Relaxed surfaces of InNbO3 (R-3)

Miller indices refer to the conventional cell with roughly a = 5.4 Å, c = 19.8 Å. A slab's termination, or an adsorbate's site, needn't be the most stable one. Unless it was free, the lattice is the bulk crystal's, which may come from another functional.

A (0001) slab (4 In, 4 Nb and 12 O atoms), relaxed in r2SCAN:
20
Lattice="5.2943 0 0 -2.6471 4.585 0 0 0 27.1164" pbc="T T F"
In 0 0 7.397
O 1.977 0.014 8.826
O 4.293 1.705 8.826
O 1.671 2.865 8.826
Nb 0 3.057 9.727
Nb 2.647 1.528 10.111
O 0.977 1.72 11.014
O -1.646 2.879 11.014
O 0.67 4.571 11.014
In 0 0 12.447
In 0 3.057 14.67
O 1.646 0.177 16.103
O 4.318 1.337 16.103
O 1.978 3.071 16.103
Nb 2.647 1.528 17.005
Nb 0 0 17.389
O 3.623 0.191 18.291
O 1.001 1.351 18.291
O 3.317 3.042 18.291
In 0 3.057 19.72
